Relaxed point defects in SrNi7Al8 (P4/mmm)

Each is one defect in a periodic cell, named by the atoms that it adds and removes. Nearby atoms may have rearranged, and its site needn't be the most stable one. Unless it was free, the lattice is the bulk crystal's, which may come from another functional.

One interstitial He atom (Al16HeNi14Sr2), relaxed in r2SCAN with the lattice free:
33
Lattice="-4.0439 -4.0439 0 -4.0439 0 13.9691 0 0 -27.9381" pbc="T T T"
Ni -2.022 -2.022 -26.636
Ni -2.022 -2.022 -23.849
Ni 0 0 -23.724
He -2.022 -2.022 -20.954
Ni 0 0 -20.954
Al -6.066 -3.999 -19.565
Al -4.089 -2.022 -19.565
Ni 0 0 -18.184
Ni -2.022 -2.022 -18.058
Al -4.037 -2.022 -16.665
Al -2.022 -0.007 -16.665
Ni -2.022 -2.022 -15.271
Sr 0 0 -13.969
Ni -2.022 -2.022 -12.665
Al -6.066 -4.037 -11.274
Al -4.051 -2.022 -11.274
Ni -2.022 -2.022 -9.913
Ni 0 0 -9.754
Al -3.999 -2.022 -8.374
Al -2.022 -0.045 -8.374
Ni 0 0 -6.985
Al -3.999 -2.022 -5.595
Al -2.022 -0.045 -5.595
Ni 0 0 -4.215
Ni -2.022 -2.022 -4.056
Al -6.066 -4.037 -2.695
Al -4.051 -2.022 -2.695
Ni -2.022 -2.022 -1.304
Sr 0 0 0
Al -4.037 -2.022 2.695
Al -2.022 -0.007 2.695
Al -6.066 -3.999 5.595
Al -4.089 -2.022 5.595
